Relaxed point defects in ZnGaON (Pca21)

Each is one defect in a periodic cell, named by the atoms that it adds and removes. Nearby atoms may have rearranged, and its site needn't be the most stable one. Unless it was free, the lattice is the bulk crystal's, which may come from another functional.

Ga in place of one O atom (Ga17N16O15Zn16, charge -2, atomic moments summing to 0.7 μB), loosely relaxed in r2SCAN+rVV10:
64
Lattice="-5.5465 -6.3925 5.193 5.5465 -6.3925 5.193 -5.5465 6.3925 5.193" pbc="T T T"
Zn -0.707 -1.078 2.79
N -0.471 -3.966 4.543
N -3.291 -2.471 4.55
O -3.206 0.873 4.618
O 2.353 -5.536 4.653
O -0.526 -0.923 4.799
Zn -5.082 -5.552 4.929
Ga -2.277 -3.978 5.206
Ga 3.261 -3.925 5.195
Ga -5.079 -2.505 5.226
Ga 0.503 -2.464 5.233
Zn -2.451 -0.841 5.244
Zn -5.117 0.88 5.22
Ga -2.34 2.497 5.222
Ga -5.089 4.043 5.22
Zn 0.447 -5.541 5.258
N -2.173 -3.912 7.122
N 3.175 -3.852 7.101
N -5.076 -2.41 7.131
N 0.52 -2.395 7.124
N -2.358 2.439 7.122
N -5.076 3.908 7.138
O -2.105 -7.352 7.224
O 3.009 -7.287 7.219
Ga -4.935 -5.817 7.164
O -2.46 -0.843 7.234
O -5.149 0.816 7.231
O 0.442 -5.518 7.266
Zn -0.502 -0.81 7.62
Ga 2.243 -8.915 7.836
Ga -3.269 -8.764 7.794
Zn -0.266 -7.267 7.848
Zn 2.399 -5.505 7.788
Ga -6.128 -3.942 7.806
Ga -0.418 -3.886 7.829
Ga -3.286 -2.499 7.802
Zn -6.001 -0.856 7.85
Zn -3.242 0.859 7.836
Ga -6.021 2.399 7.83
Zn -2.863 -5.601 7.94
N -0.544 -10.31 9.611
O -0.499 -0.889 9.624
O -8.613 0.883 9.59
N -3.281 -8.806 9.707
N -0.464 -3.913 9.734
N -8.845 -2.367 9.746
N -3.285 -2.43 9.712
O -0.351 -7.238 9.848
N -6.118 -3.869 9.761
O -5.952 -0.812 9.845
Zn -5.061 -5.561 9.905
O -3.015 -5.535 10.005
Zn -2.275 -7.289 10.412
Ga -2.241 -3.87 10.427
Ga -5.07 -2.43 10.399
Zn -7.928 -0.756 10.444
Zn -2.316 -0.837 10.399
O -5.178 -5.523 12.316
N -2.231 -3.915 12.322
N -5.028 -2.483 12.296
O -2.336 -7.226 12.413
Zn -3.26 -5.523 12.786
Ga -6.088 -3.946 12.892
Ga -3.281 -8.76 13.032

Ga in place of one N atom (Ga17N15O16Zn16, charge +2), loosely relaxed in r2SCAN+rVV10:
64
Lattice="-5.5465 -6.3925 5.193 5.5465 -6.3925 5.193 -5.5465 6.3925 5.193" pbc="T T T"
Zn -0.424 -0.895 2.635
N -0.502 -3.965 4.511
N -3.233 -2.433 4.473
O -3.166 -5.557 4.615
O -0.424 -0.877 4.641
O -3.169 0.823 4.625
O 2.427 -5.544 4.65
Zn -5.084 -5.536 5.218
Zn 0.55 -5.449 5.219
Ga -2.294 -3.948 5.205
Ga 3.316 -3.934 5.207
Ga 0.502 -2.458 5.212
Zn -2.34 -0.87 5.241
Zn -5.099 0.837 5.164
Ga -2.327 2.423 5.239
Ga -5.057 3.943 5.205
Ga -5.513 -2.117 6.743
N -2.252 -4.004 7.123
N 0.527 -2.449 7.12
N -2.32 2.391 7.138
N -5.015 3.959 7.117
O -2.402 -7.274 7.193
O 3.226 -7.208 7.208
O -5.088 -5.62 7.245
O 0.539 -5.453 7.185
O -5.133 0.84 7.231
N 0.512 -8.846 7.256
O -2.449 -0.952 7.267
Zn -0.468 -7.1 7.478
Ga 2.406 -8.835 7.731
Ga -3.248 -8.866 7.835
Zn -3.168 -5.589 7.837
Zn 2.42 -5.514 7.814
Ga -0.455 -3.939 7.817
Zn -0.486 -0.925 7.824
Zn -3.206 0.79 7.828
Ga -6.006 2.504 7.794
Ga -3.255 -2.589 7.925
Ga -5.942 -4.149 8.027
Zn -6.343 -0.276 8.214
O -0.492 -7.032 9.453
Ga 0.423 -8.693 9.588
N -0.477 -10.385 9.66
N -3.248 -8.837 9.749
N -0.491 -3.947 9.723
N -8.818 -2.475 9.708
O -3.182 -5.569 9.842
N -3.271 -2.459 9.817
O -0.384 -0.838 9.826
N -6.036 -4.009 9.891
O -5.951 -0.832 10.001
Zn -2.262 -7.246 10.361
Zn -5.068 -5.639 10.44
Ga -2.258 -3.994 10.411
Zn -7.991 -0.882 10.429
Zn -2.289 -0.856 10.387
Ga -5.046 -2.479 10.489
N -2.101 -10.274 12.337
N -2.242 -4.002 12.316
O -2.378 -7.209 12.441
O -5.171 -5.631 12.431
Ga -6.082 -4.054 12.92
Ga -3.245 -8.846 13.003
Zn -3.308 -5.496 12.996

Ga in place of one N atom (Ga17N15O16Zn16, charge +4), loosely relaxed in r2SCAN+rVV10:
64
Lattice="-5.5465 -6.3925 5.193 5.5465 -6.3925 5.193 -5.5465 6.3925 5.193" pbc="T T T"
Zn -0.394 -0.843 2.559
N -0.487 -4.098 4.466
N -3.169 -2.448 4.455
O 2.431 -5.564 4.613
O -0.399 -0.919 4.565
O -3.162 0.798 4.618
Zn -5.058 0.863 5.082
Zn -5.047 -5.602 5.166
Ga -2.278 -3.951 5.201
Ga 3.32 -3.973 5.186
Ga 0.499 -2.498 5.167
Zn -2.291 -0.867 5.2
Ga -2.308 2.415 5.177
Ga -5.067 3.915 5.163
Zn 0.66 -5.461 5.369
Ga -5.679 -1.319 6.98
N -2.302 -3.935 7.106
N 3.329 -3.938 7.096
N 0.535 -2.465 7.076
N -2.315 2.389 7.08
N -5.002 3.955 7.081
O 3.239 -7.226 7.162
O -5.091 -5.502 7.188
O -2.389 -0.868 7.211
N 0.535 -8.902 7.285
O -2.386 -7.247 7.322
O 0.468 -5.52 7.334
O -7.646 -0.887 7.301
O -5.21 0.617 7.303
Zn -0.448 -7.211 7.38
Ga 2.445 -8.84 7.716
Ga -5.986 2.499 7.717
Ga -3.244 -8.894 7.824
Zn 2.42 -5.554 7.813
Zn -3.196 -5.526 7.827
Ga -0.482 -3.92 7.806
Ga -3.223 -2.433 7.84
Zn -0.453 -0.924 7.773
Zn -3.236 0.818 7.805
Ga -6.057 -4.029 7.857
Zn -6.664 0.273 8.798
N -0.477 -10.466 9.641
Ga 0.531 -8.913 9.612
N -3.248 -8.886 9.724
N -6.031 -3.96 9.741
N -0.513 -3.984 9.708
N -8.835 -2.489 9.679
N -3.296 -2.451 9.735
O -8.605 0.777 9.719
O -3.185 -5.58 9.83
O -0.373 -0.872 9.778
O -0.34 -7.37 10.268
Zn -2.388 -7.265 10.32
Zn -5.128 -5.616 10.309
Zn -2.276 -0.868 10.345
O -5.978 -0.818 10.26
Ga -2.289 -3.981 10.36
Ga -5.049 -2.486 10.463
Zn -8.061 -0.982 10.566
O -5.158 -5.646 12.323
N -2.225 -4.014 12.269
Zn -3.321 -5.52 12.838
Ga -6.095 -4.109 12.903
Ga -3.229 -8.85 12.976

Ga in place of one N atom (Ga17N15O16Zn16, charge +6), loosely relaxed in r2SCAN+rVV10:
64
Lattice="-5.5465 -6.3925 5.193 5.5465 -6.3925 5.193 -5.5465 6.3925 5.193" pbc="T T T"
Zn -0.404 -0.895 2.61
N -0.303 -3.971 4.446
N -3.284 -2.505 4.623
O -0.406 -0.854 4.605
O -3.183 0.85 4.637
O 2.487 -5.538 4.652
O -3.272 -5.419 4.74
Ga -1.979 -3.903 5.099
Zn 0.589 -5.545 5.181
Ga 3.301 -3.918 5.249
Ga 0.593 -2.42 5.171
Zn -2.336 -0.828 5.192
Zn -5.086 0.877 5.194
Ga -5.09 3.88 5.177
Ga -2.367 2.463 5.277
Ga -4.224 -4.054 5.912
N -2.489 -3.931 7.044
O -5.069 -5.334 7.138
N 0.487 -2.481 7.071
N -5.006 3.981 7.079
O -2.436 -7.196 7.199
O 0.41 -5.512 7.16
N 3.259 -3.94 7.15
O -2.41 -0.825 7.204
O -5.1 0.79 7.203
N -2.281 2.445 7.18
N 0.512 -8.806 7.321
O 3.216 -7.21 7.313
Zn -0.563 -7.098 7.595
Zn -0.46 -0.918 7.657
Ga -5.931 2.457 7.731
Ga 2.42 -8.854 7.774
Ga -3.245 -8.816 7.826
Zn 2.268 -5.542 7.835
Ga -0.435 -3.965 7.803
Zn -3.214 0.869 7.848
Zn -3.164 -5.605 7.997
Ga -2.905 -2.363 8.038
Zn -6.195 -0.52 8.029
Ga -6.294 -4.238 8.07
Ga 0.407 -8.612 9.487
N -3.171 -8.81 9.729
O -0.493 -7.091 9.72
N -0.566 -3.991 9.685
N -8.853 -2.432 9.724
O -0.593 -1.064 9.691
N -3.331 -2.45 9.823
N -0.358 -10.344 9.852
O -3.227 -5.552 9.921
N -6.067 -3.97 9.871
O -5.986 -0.835 9.923
Zn 0.198 -12.245 9.965
Zn -7.988 -0.842 10.421
Zn -2.326 -7.228 10.466
Zn -5.115 -5.596 10.478
Ga -2.296 -3.991 10.459
Ga -5.109 -2.433 10.493
Zn -2.399 -0.848 10.519
N -2.214 -3.986 12.365
O -2.368 -7.244 12.475
O -5.126 -5.589 12.52
Ga -6.062 -4.025 12.942
Ga -3.294 -8.838 13.022
Zn -3.213 -5.528 13.001

Ga in place of one N atom (Ga17N15O16Zn16, charge -2), loosely relaxed in r2SCAN+rVV10:
64
Lattice="-5.5465 -6.3925 5.193 5.5465 -6.3925 5.193 -5.5465 6.3925 5.193" pbc="T T T"
Zn -0.471 -0.864 2.651
N -3.235 -2.464 4.387
N -0.493 -3.931 4.536
O 2.386 -5.569 4.603
O -3.193 -5.533 4.662
O -0.411 -0.881 4.65
O -3.206 0.787 4.66
Ga -5.098 -2.413 4.926
Zn -5.124 -5.49 5.244
Zn 0.505 -5.481 5.209
Ga 3.289 -3.965 5.199
Ga -2.288 -3.917 5.219
Ga 0.51 -2.453 5.247
Ga -2.319 2.4 5.218
Ga -5.052 3.911 5.215
Zn -2.369 -0.92 5.262
Zn -5.149 0.721 5.26
N 3.22 -4.057 7.11
N -2.17 -3.996 7.127
N 0.543 -2.485 7.148
Ga -5.129 -2.048 7.134
N -2.342 2.425 7.118
N -5.045 4.007 7.121
O -2.45 -7.238 7.22
O 3.192 -7.242 7.202
O -5.144 -5.631 7.234
O 0.462 -5.555 7.197
O -2.099 -0.77 7.239
O -5.143 1.018 7.251
Zn -0.479 -7.252 7.537
Ga 2.285 -8.858 7.684
Ga -3.276 -8.849 7.829
Zn -3.232 -5.501 7.795
Ga -6.063 -4.005 7.829
Ga -0.414 -3.994 7.828
Zn -0.26 -0.85 7.839
Zn -3.239 0.763 7.768
Ga -6.035 2.552 7.825
Zn 2.316 -5.601 7.855
Ga -3.041 -2.404 7.851
Zn -6.303 -0.466 8.067
O -0.477 -7.173 9.504
N -0.524 -10.401 9.586
N -3.259 -8.841 9.74
N -0.455 -4.003 9.738
N -8.819 -2.478 9.704
O -3.169 -5.574 9.807
N -6.08 -4.044 9.776
N -3.177 -2.462 9.793
O -0.349 -0.846 9.845
O -6.029 -0.766 10.093
Ga -5.058 -2.461 10.258
Zn -2.245 -7.265 10.413
Zn -5.075 -5.589 10.388
Ga -2.244 -4.003 10.404
Zn -7.979 -0.878 10.432
Zn -2.282 -0.838 10.387
N -5.048 -2.487 12.216
N -2.243 -3.982 12.305
O -2.603 -7.155 12.401
O -5.116 -5.532 12.383
Ga -6.076 -3.968 12.882
Ga -3.202 -8.876 12.978
Zn -3.282 -5.447 13.045

Ga in place of one N atom (Ga17N15O16Zn16, charge +3, atomic moments summing to 0.7 μB), loosely relaxed in r2SCAN+rVV10:
64
Lattice="-5.5465 -6.3925 5.193 5.5465 -6.3925 5.193 -5.5465 6.3925 5.193" pbc="T T T"
Zn -0.432 -0.918 2.62
N -0.489 -3.974 4.498
N -3.208 -2.426 4.477
O -3.147 -5.566 4.601
O 2.385 -5.562 4.646
O -0.405 -0.864 4.623
O -3.156 0.852 4.591
Ga 3.286 -3.972 5.133
Zn -5.083 0.883 5.142
Zn -5.069 -5.567 5.179
Ga -2.277 -3.951 5.181
Ga 0.499 -2.457 5.193
Zn -2.32 -0.838 5.205
Ga -5.066 3.951 5.203
Zn 0.52 -5.448 5.28
Ga -2.329 2.437 5.256
Ga -6.171 -2.26 6.815
N -2.31 -3.945 7.098
N 0.512 -2.431 7.105
N -2.277 2.416 7.146
N -5 3.962 7.108
N 0.534 -8.85 7.196
O -2.361 -7.247 7.241
O 3.218 -7.197 7.197
O -5.086 -5.63 7.215
O 0.482 -5.457 7.238
O -7.717 -0.925 7.237
O -2.426 -0.882 7.223
O -5.102 0.878 7.181
Zn -0.424 -7.167 7.603
Ga 2.378 -8.828 7.741
Ga -3.236 -8.852 7.819
Zn -3.166 -5.557 7.808
Zn 2.373 -5.526 7.792
Ga -0.501 -3.907 7.807
Ga -3.249 -2.469 7.846
Zn -0.481 -0.889 7.82
Zn -3.195 0.836 7.815
Ga -6.002 2.509 7.774
Ga -6.021 -4.322 8.086
Zn -6.099 -0.276 8.268
O -0.407 -7.125 9.624
N -0.476 -10.413 9.659
N -3.25 -8.842 9.737
N -0.504 -3.931 9.704
N -8.817 -2.456 9.72
N -3.3 -2.445 9.735
Ga 0.493 -8.783 9.848
O -3.182 -5.548 9.819
O -0.405 -0.847 9.817
N -6.035 -4.031 9.898
O -5.957 -0.831 10.05
Zn -2.302 -7.218 10.246
Ga -2.272 -3.96 10.385
Zn -2.306 -0.868 10.378
Zn -5.049 -5.647 10.485
Ga -5.049 -2.478 10.466
Zn -7.958 -0.875 10.46
N -2.094 -10.232 12.296
N -2.237 -3.977 12.291
O -5.095 -5.626 12.46
Ga -6.025 -4.022 12.922
Ga -3.301 -8.841 13.034
Zn -3.209 -5.517 12.991

Ga in place of one N atom (Ga17N15O16Zn16, charge +1, atomic moments summing to 0.7 μB), loosely relaxed in r2SCAN+rVV10:
64
Lattice="-5.5465 -6.3925 5.193 5.5465 -6.3925 5.193 -5.5465 6.3925 5.193" pbc="T T T"
Zn -0.449 -0.918 2.637
N -3.225 -2.436 4.443
N -0.491 -3.95 4.511
O -3.176 -5.545 4.627
O 2.418 -5.538 4.645
O -0.415 -0.869 4.642
O -3.175 0.827 4.62
Zn -5.1 -5.527 5.199
Zn 0.528 -5.46 5.218
Ga -2.282 -3.94 5.189
Ga 3.328 -3.929 5.188
Ga 0.51 -2.456 5.214
Zn -2.341 -0.871 5.22
Zn -5.11 0.821 5.189
Ga -2.326 2.428 5.233
Ga -5.053 3.941 5.2
Ga -5.418 -2.124 6.996
N -2.22 -4.029 7.106
N 0.524 -2.458 7.123
N -2.321 2.399 7.129
N -5.02 3.962 7.11
O -2.385 -7.279 7.203
O 3.211 -7.206 7.204
O -5.092 -5.662 7.224
O 0.534 -5.481 7.196
O -2.436 -0.949 7.246
O -5.132 0.898 7.231
Zn -0.432 -7.171 7.54
Ga 2.335 -8.828 7.723
Ga -3.252 -8.863 7.828
Zn -3.168 -5.597 7.811
Zn 2.409 -5.509 7.807
Ga -0.438 -3.96 7.814
Zn -0.47 -0.911 7.812
Zn -3.212 0.795 7.818
Ga -6.019 2.509 7.796
Ga -3.193 -2.612 7.908
Ga -5.963 -4.209 8.005
Zn -6.34 -0.352 8.139
O -0.465 -7.089 9.505
N -0.48 -10.384 9.619
N -3.245 -8.83 9.743
N -0.486 -3.955 9.721
N -8.812 -2.463 9.701
O -3.177 -5.561 9.817
N -3.248 -2.454 9.789
O -0.387 -0.844 9.816
Ga 0.446 -8.732 9.929
N -6.044 -4.026 9.862
O -5.977 -0.791 10.015
Zn -2.255 -7.242 10.381
Zn -5.054 -5.625 10.448
Ga -2.258 -3.989 10.414
Ga -5.055 -2.46 10.402
Zn -7.971 -0.87 10.431
Zn -2.294 -0.848 10.383
N -2.113 -10.275 12.321
N -2.255 -3.978 12.315
N -5.033 -2.461 12.32
O -2.5 -7.146 12.412
O -5.197 -5.606 12.425
Ga -6.068 -3.985 12.905
Ga -3.235 -8.818 12.99
Zn -3.335 -5.457 13.011

Ga in place of one N atom (Ga17N15O16Zn16, charge +5, atomic moments summing to 0.7 μB), loosely relaxed in r2SCAN+rVV10:
64
Lattice="-5.5465 -6.3925 5.193 5.5465 -6.3925 5.193 -5.5465 6.3925 5.193" pbc="T T T"
Zn -0.399 -0.877 2.604
N -0.406 -3.962 4.48
O -3.164 -5.546 4.623
O 2.456 -5.542 4.648
N -3.312 -2.494 4.62
O -0.413 -0.848 4.601
O -3.182 0.819 4.647
Zn -5.101 -5.753 4.964
Ga -2.133 -4.01 5.102
Zn 0.552 -5.523 5.163
Ga 3.291 -3.932 5.244
Ga 0.535 -2.434 5.18
Zn -2.324 -0.858 5.212
Zn -5.091 0.893 5.191
Ga -5.079 3.908 5.186
Ga -2.356 2.431 5.274
Ga -4.446 -3.622 6.201
O -5.079 -5.381 7.143
N -2.456 -3.946 7.06
N 0.474 -2.455 7.085
N -5.017 3.963 7.095
O -2.434 -7.231 7.176
O 0.408 -5.488 7.155
N 3.249 -3.97 7.15
O -2.38 -0.839 7.231
O -5.109 0.792 7.208
N -2.27 2.423 7.18
N 0.508 -8.812 7.32
O 3.214 -7.224 7.303
Zn -0.564 -7.077 7.561
Ga 2.427 -8.869 7.765
Ga -3.25 -8.843 7.823
Zn 2.27 -5.561 7.839
Ga -0.477 -3.938 7.788
Zn -0.442 -0.896 7.76
Zn -3.215 0.852 7.843
Ga -5.962 2.449 7.762
Zn -3.175 -5.614 7.929
Ga -3.021 -2.362 8.018
Zn -6.145 -0.621 7.968
Ga -6.263 -4.163 8.055
Ga 0.387 -8.592 9.425
N -3.218 -8.838 9.728
O -0.509 -7.063 9.682
N -0.551 -3.96 9.681
N -8.842 -2.474 9.716
N -3.305 -2.434 9.841
O -0.483 -0.929 9.778
N -0.372 -10.319 9.857
O -3.218 -5.555 9.875
N -6.055 -3.971 9.874
O -5.945 -0.855 9.889
Zn -2.346 -7.246 10.419
Ga -2.287 -3.993 10.432
Zn -7.937 -0.894 10.381
Zn -5.102 -5.603 10.462
Ga -5.088 -2.441 10.502
Zn -2.336 -0.829 10.492
N -2.225 -4.002 12.337
O -2.338 -7.297 12.429
O -5.105 -5.594 12.488
Ga -3.304 -8.861 13.01
Zn -3.18 -5.577 12.973
Ga -6.048 -4.059 12.957

Ga in place of one N atom (Ga17N15O16Zn16, charge -1, atomic moments summing to 0.7 μB), loosely relaxed in r2SCAN+rVV10:
64
Lattice="-5.5465 -6.3925 5.193 5.5465 -6.3925 5.193 -5.5465 6.3925 5.193" pbc="T T T"
Zn -0.449 -0.858 2.628
N -3.232 -2.456 4.391
N -0.494 -3.953 4.531
O 2.382 -5.573 4.602
O -0.405 -0.883 4.631
O -3.181 -5.538 4.657
O -3.204 0.791 4.66
Ga -5.102 -2.395 4.882
Zn -5.112 -5.483 5.241
Zn 0.504 -5.495 5.214
Ga 3.284 -3.967 5.196
Ga -2.29 -3.913 5.214
Ga 0.5 -2.459 5.231
Zn -2.347 -0.913 5.245
Zn -5.132 0.756 5.223
Ga -2.328 2.407 5.224
Ga -5.05 3.922 5.21
N 3.188 -4.069 7.108
N -2.21 -3.947 7.132
N 0.527 -2.472 7.135
Ga -5.099 -2.114 7.108
N -2.34 2.434 7.121
N -5.044 3.98 7.119
O -2.45 -7.223 7.223
O 3.2 -7.243 7.216
O -5.153 -5.58 7.241
O 0.425 -5.559 7.193
O -2.092 -0.737 7.229
O -5.162 0.916 7.247
Zn -0.486 -7.258 7.568
Ga 2.303 -8.865 7.689
Ga -3.275 -8.843 7.83
Zn -3.235 -5.481 7.801
Ga -0.435 -3.98 7.817
Zn -0.258 -0.839 7.849
Zn -3.226 0.787 7.777
Ga -6.025 2.514 7.819
Zn 2.289 -5.619 7.851
Ga -6.136 -4.008 7.868
Ga -3.005 -2.33 7.892
Zn -6.323 -0.47 8.089
O -0.489 -7.154 9.533
N -0.524 -10.397 9.593
N -3.265 -8.845 9.739
N -0.457 -3.99 9.728
N -8.817 -2.469 9.697
O -3.172 -5.565 9.81
N -6.083 -4.042 9.796
N -3.173 -2.452 9.816
O -0.346 -0.836 9.852
O -6.008 -0.8 10.011
Ga -5.044 -2.483 10.295
Zn -2.278 -7.262 10.381
Zn -5.081 -5.599 10.386
Ga -2.239 -4.001 10.408
Zn -7.975 -0.877 10.442
Zn -2.272 -0.826 10.412
N -5.046 -2.481 12.238
N -2.235 -4 12.308
O -2.512 -7.195 12.405
O -5.095 -5.535 12.383
Ga -6.071 -3.979 12.887
Ga -3.231 -8.893 12.974
Zn -3.266 -5.473 13.038

Ga in place of one Zn atom (Ga17N16O16Zn15, charge +1), loosely relaxed in r2SCAN+rVV10:
64
Lattice="-5.5465 -6.3925 5.193 5.5465 -6.3925 5.193 -5.5465 6.3925 5.193" pbc="T T T"
Zn -0.448 -0.865 2.611
N -0.51 -3.965 4.516
N -3.273 -2.433 4.514
O 2.37 -5.552 4.619
O -3.286 -5.549 4.649
O -0.399 -0.843 4.615
O -3.183 0.845 4.627
Ga -5.106 -5.538 5.191
Zn 0.445 -5.542 5.202
Ga 3.246 -3.952 5.202
Ga -2.287 -3.926 5.202
Ga 0.491 -2.457 5.194
Ga -5.05 -2.425 5.202
Zn -2.326 -0.846 5.196
Zn -5.108 0.856 5.19
Ga -2.28 2.444 5.198
Ga -5.045 3.937 5.205
O -5.137 -5.545 7.102
N -2.28 -3.957 7.112
N 3.275 -3.96 7.112
N -5.045 -2.435 7.112
N 0.5 -2.439 7.112
N -2.266 2.437 7.117
N -5.043 3.96 7.114
O -2.371 -7.23 7.212
O 3.191 -7.23 7.221
O 0.409 -5.549 7.221
O -2.36 -0.841 7.222
O -5.138 0.845 7.212
Ga -3.254 -8.841 7.793
Ga 2.288 -8.837 7.792
Zn -0.447 -7.241 7.788
Zn -3.195 -5.54 7.81
Zn 2.326 -5.538 7.803
Ga -6.04 -3.925 7.794
Ga -0.488 -3.946 7.791
Ga -3.258 -2.443 7.796
Zn -0.448 -0.859 7.76
Zn -5.985 -0.846 7.794
Zn -3.221 0.855 7.786
Ga -6.03 2.446 7.792
N -0.467 -10.402 9.731
N -3.261 -8.837 9.709
N -6.036 -3.964 9.702
N -0.5 -3.937 9.708
N -8.816 -2.437 9.708
N -3.267 -2.43 9.711
O -0.416 -7.244 9.812
O -3.184 -5.549 9.814
O -5.963 -0.841 9.818
O -0.364 -0.76 9.841
Zn -2.334 -7.247 10.398
Zn -5.1 -5.543 10.399
Ga -2.286 -3.94 10.392
Ga -5.058 -2.447 10.39
Zn -7.866 -0.868 10.394
Zn -2.351 -0.85 10.404
N -2.272 -3.953 12.308
N -5.048 -2.437 12.31
O -2.363 -7.236 12.419
O -5.133 -5.552 12.428
Ga -3.26 -8.842 12.985
Zn -3.205 -5.542 12.953
Ga -6.028 -3.944 12.972

O in place of one N atom (Ga40N39O41Zn40, charge +1), relaxed in r2SCAN+rVV10:
160
Lattice="0 12.7851 0 5.5465 6.3925 -10.386 -11.0929 6.3925 -5.193" pbc="T T T"
N -2.291 15.215 -13.661
O -5.04 16.723 -13.661
N -2.271 21.616 -13.656
N -5.044 23.131 -13.657
O -5.126 13.642 -13.553
O -2.398 18.329 -13.552
O -5.128 20.004 -13.552
O -2.36 11.941 -13.549
Ga -3.256 10.337 -12.973
Zn -5.986 11.923 -12.969
Zn -0.437 11.934 -12.97
Zn -3.2 13.619 -12.956
Ga -6.071 15.163 -12.951
Ga -0.484 15.235 -12.973
Ga -3.192 16.723 -12.951
Zn -0.447 18.333 -12.975
Zn -3.208 20.048 -12.96
Ga -6.033 21.63 -12.974
Ga -0.483 21.631 -12.973
Zn -6.038 18.396 -12.939
N -0.502 8.829 -11.059
N -3.276 10.35 -11.059
N 2.27 10.345 -11.059
N -6.04 15.232 -11.065
N -0.509 15.224 -11.06
N -3.288 16.743 -11.066
N 2.267 16.739 -11.059
N -6.048 21.612 -11.06
O -5.957 11.949 -10.952
O 2.359 13.63 -10.951
O -5.951 18.326 -10.967
O -0.419 18.332 -10.955
O -0.41 11.943 -10.949
O -3.185 13.629 -10.946
O -3.185 20.019 -10.948
O 2.362 20.018 -10.948
Ga -2.288 8.844 -10.374
Ga 3.246 8.837 -10.387
Ga -5.062 10.338 -10.377
Ga 0.481 10.336 -10.377
Zn -7.879 11.935 -10.373
Zn -2.329 11.928 -10.371
Zn 3.19 11.935 -10.385
Zn -5.101 13.636 -10.367
Zn 0.435 13.64 -10.373
Ga -7.84 15.238 -10.371
Ga -2.289 15.229 -10.367
Ga 3.256 15.236 -10.377
Ga -5.063 16.731 -10.358
Ga 0.483 16.729 -10.375
Zn -7.886 18.328 -10.368
Zn -2.33 18.329 -10.367
Zn 3.208 18.318 -10.373
Zn -5.101 20.038 -10.37
Zn 0.435 20.028 -10.377
Ga -7.836 21.627 -10.374
N -7.822 8.828 -8.456
N -2.274 8.83 -8.461
N 3.28 8.841 -8.469
N -5.048 10.351 -8.463
N 0.499 10.35 -8.462
N -7.815 15.222 -8.463
N -2.271 15.226 -8.458
N 3.275 15.219 -8.46
N -5.043 16.745 -8.456
N 0.503 16.743 -8.461
O 0.416 7.24 -8.355
O -2.364 11.945 -8.353
O 3.194 11.928 -8.358
O -5.133 13.634 -8.354
O 0.412 13.629 -8.352
O -7.905 18.331 -8.354
O -2.358 18.336 -8.353
O -5.135 20.02 -8.355
O 3.189 5.551 -8.35
O -7.908 11.94 -8.345
Zn -3.211 7.247 -7.774
Zn 2.327 7.241 -7.78
Ga -6.03 8.843 -7.783
Ga -0.488 8.842 -7.779
Ga -8.801 10.336 -7.78
Ga -3.26 10.339 -7.781
Ga 2.274 10.335 -7.773
Zn -5.981 11.937 -7.778
Zn -0.445 11.935 -7.778
Zn -8.758 13.64 -7.781
Zn -3.21 13.64 -7.772
Zn 2.326 13.641 -7.779
Ga -6.03 15.236 -7.774
Ga -0.481 15.238 -7.774
Ga -8.807 16.727 -7.781
Ga -3.252 16.734 -7.772
Ga 2.287 16.728 -7.774
Zn -5.986 18.329 -7.768
Zn -0.434 18.328 -7.774
Zn -8.758 20.023 -7.782
N 2.273 3.958 -5.857
N -6.048 8.828 -5.866
N -0.499 8.827 -5.865
N -3.276 10.348 -5.866
N 2.274 10.351 -5.864
N -6.046 15.224 -5.864
N -0.497 15.223 -5.857
N -8.821 16.74 -5.867
N -3.272 16.743 -5.859
O -0.409 5.55 -5.751
O -8.728 7.23 -5.758
O -3.182 7.234 -5.754
O 2.367 7.242 -5.759
N -8.818 10.35 -5.843
O -5.956 11.945 -5.756
O -0.411 11.942 -5.755
O -8.727 13.629 -5.758
O -3.182 13.629 -5.753
O 2.364 13.626 -5.757
O -5.954 18.336 -5.753
Ga -10.61 10.329 -5.257
Ga 0.485 3.947 -5.175
Zn -2.33 5.541 -5.176
Zn -10.642 7.22 -5.2
Zn -5.101 7.246 -5.183
Zn 0.438 7.245 -5.177
Ga -7.829 8.828 -5.193
Ga -2.289 8.842 -5.186
Ga -5.061 10.337 -5.186
Ga 0.481 10.337 -5.184
Zn -7.867 11.945 -5.195
Zn -2.335 11.929 -5.182
Zn -5.101 13.642 -5.182
Zn 0.438 13.635 -5.177
Zn -10.641 13.654 -5.194
Ga -7.832 15.238 -5.184
Ga -2.287 15.233 -5.181
Ga -10.608 16.726 -5.186
Ga -5.059 16.73 -5.181
Zn -7.871 18.318 -5.187
N -5.045 3.959 -3.267
N 0.499 3.956 -3.25
N -2.278 8.832 -3.271
N 0.5 10.345 -3.27
N -5.059 10.353 -3.27
N -2.271 15.218 -3.262
O -5.144 7.241 -3.161
O 0.41 7.233 -3.151
O -2.369 11.94 -3.16
O -5.143 13.628 -3.16
O -2.36 5.55 -3.149
O 0.409 13.625 -3.15
Ga -0.487 2.441 -2.587
Ga -3.259 3.943 -2.59
Zn -0.444 5.545 -2.58
Zn -3.217 7.249 -2.592
Ga -0.491 8.842 -2.589
Ga -3.266 10.337 -2.588
Zn -0.449 11.923 -2.593
Zn -3.219 13.633 -2.591
N -0.5 2.426 -0.651
N -0.504 8.828 -0.674
O -0.417 11.936 -0.566
O -0.408 5.541 -0.519
